Relaxed surfaces of Sc6Cu2O (P21/c)

Miller indices refer to the conventional cell with roughly a = 6.1 Å, b = 6.3 Å, c = 10.6 Å, beta = 124.4°. A slab's termination, or an adsorbate's site, needn't be the most stable one. Unless it was free, the lattice is the bulk crystal's, which may come from another functional.

A (10-5) slab (24 Cu, 12 O and 72 Sc atoms), relaxed in r2SCAN with the first 43 atoms held:
108
Lattice="6.2117 0 0 0 25.722 0 0 0 27.3558" pbc="T T F"
Sc 4.861 12.624 11.549
Sc 0.108 20.194 11.488
Cu 3.367 7.821 11.644
Sc 1.743 13 11.688
O 0 14.386 11.676
Sc 4.469 15.772 11.664
Cu 2.845 20.951 11.708
Sc 1.351 16.148 11.803
Sc 6.103 8.578 11.864
Sc 2.997 10.167 12.512
Sc 4.456 2.597 12.574
Sc 1.363 2.973 12.713
O 3.106 4.359 12.701
Sc 4.849 5.745 12.689
Cu 0.261 10.924 12.733
Cu 5.95 23.516 12.669
Sc 1.755 6.121 12.828
Sc 3.214 24.273 12.889
Sc 0.108 0.14 13.537
Sc 4.861 18.292 13.598
Cu 3.367 13.489 13.694
Sc 1.743 18.668 13.737
O 0 20.054 13.726
Sc 4.469 21.44 13.714
Cu 2.845 0.897 13.757
Sc 6.103 14.246 13.914
Sc 1.351 21.816 13.853
Sc 4.456 8.265 14.623
Sc 2.997 15.835 14.562
Cu 5.95 3.462 14.718
Sc 4.849 11.413 14.739
Sc 1.363 8.641 14.762
O 3.106 10.027 14.75
Cu 0.261 16.592 14.782
Sc 3.214 4.219 14.939
Sc 1.755 11.789 14.877
Sc 0.108 5.808 15.587
Sc 4.861 23.96 15.648
Cu 3.367 19.157 15.743
O 0 0 15.775
Sc 4.469 1.386 15.763
Cu 2.845 6.565 15.807
Sc 1.743 24.336 15.787
Sc 4.97 1.265 7.531
O 6.171 3.104 7.633
Sc 4.257 4.224 7.645
Sc 1.85 1.893 7.699
Sc 6.183 23.04 7.684
Sc 1.087 4.898 7.775
Cu 3.528 22.231 7.931
Sc 2.975 24.653 8.383
Sc 4.42 16.935 8.549
O 3.123 18.715 8.648
Sc 4.939 20.015 8.557
Sc 3.157 12.983 8.726
Sc 1.34 17.432 8.68
Cu 0.352 25.366 8.712
Sc 1.905 20.521 8.834
Cu 5.813 12.181 8.994
Sc 4.917 6.906 9.405
Sc 0.139 14.565 9.404
Sc 1.768 7.397 9.645
Sc 4.423 10.027 9.612
Cu 3.504 2.117 9.655
O 6.209 8.722 9.661
Cu 2.817 15.306 9.72
Sc 1.259 10.475 9.837
Sc 6.116 2.956 9.893
Sc 2.958 4.494 10.424
Sc 4.44 22.631 10.442
Cu 5.919 17.839 10.639
Sc 1.365 23.085 10.622
Sc 4.898 0.045 10.673
Cu 0.305 5.34 10.693
O 3.132 24.448 10.663
Sc 1.813 0.492 10.83
Sc 3.229 18.6 10.888
Sc 1.343 1.782 15.992
Sc 6.102 19.909 15.988
Sc 4.502 13.94 16.55
Sc 1.401 14.303 16.63
Sc 2.993 21.511 16.57
Cu 5.946 9.209 16.709
O 3.115 15.676 16.745
Sc 4.824 17.047 16.846
Cu 0.288 22.27 16.833
Sc 3.238 9.923 17.014
Sc 1.747 17.443 17.036
Sc 4.978 3.949 17.623
Cu 2.798 12.379 17.591
Sc 0.089 11.554 17.742
Cu 3.388 24.849 17.732
O 0.007 5.752 17.804
Sc 4.463 7.072 17.757
Sc 1.823 4.434 17.882
Sc 1.32 7.538 17.865
Sc 6.067 25.56 18.054
Cu 6.099 15.163 18.442
Cu 0.406 2.245 18.5
Sc 4.292 19.627 18.641
Sc 3.085 1.453 18.75
O 3.077 21.423 18.828
Sc 4.87 22.711 18.783
Sc 3.158 15.214 18.914
Sc 1.247 20.135 18.891
Sc 1.792 23.205 18.9
Cu 2.811 17.739 19.453
Sc 6.165 17.33 19.758

A (21-3) slab (16 Cu, 8 O and 48 Sc atoms), relaxed in r2SCAN with the first 27 atoms held:
72
Lattice="10.7281 0 0 3.58 11.8142 0 0 0 24.8277" pbc="T T F"
Cu 7.024 10.987 10.927
Sc 5.991 7.293 10.986
Sc 12.14 7.966 11.027
Cu 5.536 4.713 11.144
Sc 3.974 1.866 11.167
Sc 12.495 11.152 11.424
Sc 10.831 5.093 11.514
Sc 7.074 2.365 11.623
Sc 8.989 8.12 11.713
Cu 1.64 2.745 11.993
Sc 3.202 5.592 11.97
Sc 9.345 11.306 12.11
Sc 1.186 0.165 12.151
Cu 3.733 8.286 12.21
Sc 7.783 5.329 12.617
O 5.387 1.551 12.86
O 7.177 7.458 12.86
Sc 6.571 9.587 13.103
Cu 10.62 6.631 13.51
Sc 9.588 2.937 13.57
Sc 5.009 3.61 13.611
Cu 9.133 0.357 13.728
Sc 11.151 9.325 13.751
Sc 5.364 6.796 14.007
Sc 3.699 0.737 14.097
Sc 3.522 9.823 14.207
Sc 1.858 3.764 14.297
Sc 8.088 2.699 7.432
O 7.036 4.348 7.877
Sc 6.708 6.363 8.023
O 8.813 10.424 8.066
Cu 10.515 3.341 8.408
Sc 13.154 11.631 8.426
Sc 11.087 6.223 8.547
Sc 5.164 0.477 8.633
Cu 12.801 8.924 8.688
Sc 5.33 3.679 8.892
Sc 7.305 9.45 8.93
Sc 3.534 6.662 9.05
Sc 10.414 9.744 9.094
Sc 1.82 0.706 9.162
Cu 7.516 1.102 9.424
Cu 8.819 7.125 9.442
Sc 2.149 3.82 9.555
Sc 8.383 4.543 9.668
Sc 4.256 9.686 10.031
O 12.495 5.885 10.266
O 3.587 11.803 10.279
Sc 10.148 2.11 10.54
Sc 6.812 1.286 14.528
Cu 8.84 10.282 14.629
Sc 2.222 6.991 14.688
Sc 8.318 7.706 14.774
Cu 7.351 4.063 14.957
Sc 0.67 0.963 15.121
O 10.787 3.087 15.431
O 12.514 9.045 15.442
Sc 10.067 5.206 15.67
Cu 3.539 2.229 16.125
Sc 12.118 11.096 16.128
Cu 5.104 7.762 16.194
Sc 5.996 10.161 16.193
Sc 3.953 5.161 16.473
Sc 9.053 2.371 16.624
Sc 10.739 8.227 16.666
Sc 8.917 11.586 16.762
Sc 7.038 5.854 16.856
Cu 12.246 5.929 16.969
Sc 5.84 2.876 17.069
Sc 3.016 8.686 17.24
Sc 1.363 3.095 17.251
Cu 3.623 11.716 17.292

A (001) slab (8 Cu, 4 O and 24 Sc atoms), relaxed in r2SCAN with the first 18 atoms held:
36
Lattice="6.0272 0 0 0 6.2117 0 0 0 30.7231" pbc="T T F"
Sc 1.835 1.363 11.823
Sc 1.434 4.456 11.826
O 3.134 3.106 12.306
Sc 4.835 1.755 12.785
Sc 4.434 4.849 12.788
Cu 3.292 0.261 14.508
Sc 2.505 2.997 14.458
Cu 0.004 3.367 14.477
Sc 0.79 6.103 14.527
Sc 4.889 1.743 16.196
Sc 4.488 4.861 16.199
O 0.161 0 16.679
Sc 1.862 1.351 17.159
Sc 1.461 4.469 17.161
Sc 5.559 0.108 18.831
Cu 3.058 5.95 18.85
Cu 0.318 2.845 18.881
Sc 3.844 3.214 18.9
Sc 4.293 5.06 7.537
Sc 4.962 1.883 7.593
O 6.021 0.018 7.949
Sc 1.864 1.268 8.324
Sc 1.237 4.413 8.365
Sc 5.463 0.117 10.117
Cu 0.261 2.78 10.117
Sc 3.756 3.229 10.119
Cu 2.925 5.896 10.068
Sc 1.831 1.429 20.653
Sc 1.628 4.535 20.661
O 3.233 3.076 21.022
Sc 4.831 1.61 21.422
Sc 4.67 4.709 21.408
Cu 3.125 0.026 22.749
Cu 0.316 3.16 22.796
Sc 2.874 3.062 23.188
Sc 0.613 6.146 23.303

A (11-3) slab (24 Cu, 12 O and 72 Sc atoms), relaxed in r2SCAN:
108
Lattice="8.6552 0 0 0.2049 12.343 0 0 0 32.7866" pbc="T T F"
Sc 4.284 2.596 7.639
Sc 4.405 8.741 7.641
Sc 8.589 3.858 7.76
Sc 0.225 10.073 7.751
Sc 6.569 0.182 8.346
Sc 6.698 6.54 8.635
O 8.749 5.852 8.709
O 8.843 12.071 8.75
Cu 2.142 2.981 8.846
Sc 2.3 5.643 8.784
Cu 6.568 2.849 8.902
Cu 6.795 9.149 8.9
Sc 2.383 12.156 8.946
Cu 2.42 9.423 9.006
Sc 0.5 7.856 9.89
Sc 8.646 1.679 9.971
Sc 4.95 10.562 10.012
Sc 4.921 4.422 10.069
Sc 4.553 1.308 10.518
Sc 4.194 7.506 10.506
Sc 8.414 4.882 10.629
Sc 8.412 10.991 10.57
Sc 2.317 3.295 11.348
Cu 2.293 5.978 11.528
Cu 2.474 0.049 11.667
Cu 6.438 6.115 11.668
Sc 2.411 9.801 11.676
O 4.454 3.106 11.844
O 4.565 9.283 11.827
Cu 6.63 0.162 11.889
Sc 6.717 8.683 11.896
Sc 6.62 2.849 12.282
Sc 0.563 1.08 13.001
Sc 4.293 4.957 13.012
Sc 4.921 11.097 13.011
Sc 0.794 7.356 13.063
Sc 3.936 1.792 13.566
Sc 0.444 4.222 13.7
Sc 4.194 8.084 13.666
Sc 8.652 10.399 13.705
Sc 6.775 6.273 14.313
Sc 6.664 0.487 14.709
Cu 6.703 8.967 14.678
Cu 2.191 9.131 14.798
Cu 6.98 3.065 14.912
O 0.269 6.102 14.856
O 0.357 12.264 14.857
Cu 2.469 3.217 15.049
Sc 2.512 11.721 15.011
Sc 2.42 5.944 15.39
Sc 4.998 4.144 16.037
Sc 0.51 1.777 16.061
Sc 8.716 7.959 16.067
Sc 5.24 10.422 16.137
Sc 8.395 4.839 16.65
Sc 4.265 1.141 16.726
Sc 4.919 7.301 16.72
Sc 8.638 11.116 16.75
Sc 2.561 9.316 17.397
Cu 2.511 12.044 17.737
Sc 2.469 3.54 17.775
O 4.623 2.997 17.93
O 4.711 9.159 17.93
Cu 6.655 12.196 17.875
Cu 2.789 6.13 17.989
Sc 6.767 2.43 18.078
Cu 6.933 6.294 18.108
Sc 6.86 8.988 18.474
Sc 4.983 4.862 19.082
Sc 0.786 7.177 19.12
Sc 4.536 11.039 19.087
Sc 0.839 1.126 19.22
Sc 4.186 7.905 19.724
Sc 4.212 1.838 19.786
Sc 8.714 4.164 19.775
Sc 0.687 10.304 19.775
Sc 6.81 0.068 20.504
Cu 6.8 2.756 20.897
Sc 6.918 6.577 20.891
O 0.526 12.155 20.943
O 0.415 5.978 20.959
Cu 2.302 2.868 21.119
Sc 2.569 5.459 21.11
Cu 7.197 9.146 21.119
Cu 2.687 9.282 21.259
Sc 2.663 11.966 21.438
Sc 5.223 4.27 22.217
Sc 5.221 10.379 22.158
Sc 0.222 1.61 22.269
Sc 0.786 7.755 22.28
Sc 8.714 10.839 22.717
Sc 4.784 1.239 22.815
Sc 8.685 4.698 22.775
Sc 4.48 7.405 22.897
Sc 2.598 3.105 23.841
Cu 2.56 5.838 23.78
Cu 6.863 0.069 23.885
Cu 6.84 6.112 23.887
Cu 2.839 12.28 23.941
O 4.793 3.19 24.037
Sc 2.68 9.617 24.002
O 4.886 9.409 24.078
Sc 6.938 8.721 24.152
Sc 6.861 2.736 24.44
Sc 4.755 5.187 25.036
Sc 5.046 11.403 25.027
Sc 0.491 0.322 25.148
Sc 0.575 6.52 25.146

A (11-2) slab (12 Cu, 6 O and 36 Sc atoms), relaxed in r2SCAN with the first 18 atoms held:
54
Lattice="8.6552 0 0 -4.2532 9.7834 0 0 0 26.0861" pbc="T T F"
Sc 3.942 0.182 11.317
Sc 4.243 3.335 11.734
Sc -1.941 7.245 11.915
O 4.561 7.799 11.95
Sc 2.407 8.353 11.986
Sc 0.476 2.479 12.167
Sc 0.777 5.632 12.584
Cu 6.984 0.969 12.999
Cu 2.466 1.085 13.161
Sc 6.76 4.182 13.417
Sc 4.2 6.111 13.386
Sc -3.749 9.192 13.653
O 0.261 3.876 13.884
Sc 0.018 8.344 14.115
Sc 4.977 1.642 14.382
Sc 2.417 3.571 14.351
Cu -1.944 6.667 14.607
Cu 2.193 6.783 14.769
Sc 4.336 8.269 7.738
Sc -0.564 1.625 7.947
Sc 2.096 5.098 8.06
Sc -1.835 6.345 8.204
Sc 4.593 0.501 8.288
O 0.141 5.815 8.316
Sc 5.075 3.626 8.709
Cu -1.811 8.834 9.027
Cu 2.518 9.048 9.289
Sc 2.271 2.246 9.499
Sc -0.301 4.168 9.632
Sc 0.6 7.316 9.709
O 4.422 1.915 10.024
Sc 4.187 6.436 10.178
Sc 6.558 1.623 10.513
Sc -3.727 9.554 10.553
Cu 2.255 4.732 10.711
Cu 6.299 4.863 10.91
Sc -0.246 2.097 15.175
Sc 0.062 5.272 15.686
Sc 2.461 0.549 15.817
Sc 2.5 9.166 15.751
O 0.361 9.77 15.805
Sc 4.974 4.385 15.993
Sc 5.234 7.622 16.48
Cu 2.866 2.962 16.787
Cu 7.036 3.008 17.077
Sc -0.16 8.147 17.296
Sc 2.729 5.996 17.363
O 4.83 5.85 17.513
Sc 5.01 1.38 17.568
Sc -0.216 0.543 18.013
Sc 0.813 3.333 18.172
Sc -1.964 5.359 18.189
Cu 2.33 8.544 18.183
Cu 2.384 0.929 18.309

A (012) slab (12 Cu, 6 O and 36 Sc atoms), relaxed in r2SCAN with the first 20 atoms held:
54
Lattice="6.0272 0 0 -0.0805 15.1935 0 0 0 25.0669" pbc="T T F"
Sc 4.327 9.33 10.465
Sc 1.3 8.456 11.026
Sc 4.354 1.17 11.245
Cu 0.157 6.137 11.497
Sc 2.344 13.888 11.544
O 0 10.158 11.635
Sc 3.683 6.429 11.725
Cu 5.87 14.18 11.772
Sc 1.754 3.954 12.025
Sc 4.727 11.861 12.244
Sc 1.701 10.987 12.804
Sc 4.754 3.721 13.038
Cu 2.897 8.695 13.26
Sc 0.71 1.195 13.388
O 3.054 5.101 13.423
Sc 5.398 9.008 13.457
Cu 3.211 1.508 13.586
Sc 1.353 6.482 13.808
Sc 4.327 14.41 14.041
Sc 1.3 13.535 14.602
Sc 1.017 3.367 7.586
Sc 4.745 11.311 7.688
Cu 0.189 0.872 8.073
Sc 2.364 9.072 8.064
Sc 3.673 1.373 8.201
O 0.046 5.046 8.187
Cu 5.839 9.02 8.406
Sc 1.74 13.932 8.37
Sc 4.742 6.645 8.478
Sc 1.618 5.971 9.245
Sc 4.785 13.877 9.453
Cu 2.761 3.592 9.629
O 3.063 0.008 9.803
Sc 5.28 3.952 9.902
Sc 0.736 11.359 9.863
Cu 3.274 11.659 9.86
Sc 1.318 1.362 10.216
Sc 4.37 6.281 14.791
Sc 2.342 3.781 15.114
O 0.06 0.057 15.225
Cu 0.314 11.157 15.164
Sc 3.824 11.493 15.235
Cu 5.818 4.009 15.431
Sc 1.798 8.987 15.675
Sc 4.637 1.67 15.768
Sc 1.67 1.05 16.507
Cu 2.891 13.949 16.563
Sc 4.688 8.895 16.784
O 3.126 10.231 16.798
Cu 3.17 6.628 16.868
Sc 0.666 6.115 16.953
Sc 5.398 14.073 16.961
Sc 1.77 11.671 17.317
Sc 4.099 4.217 17.486
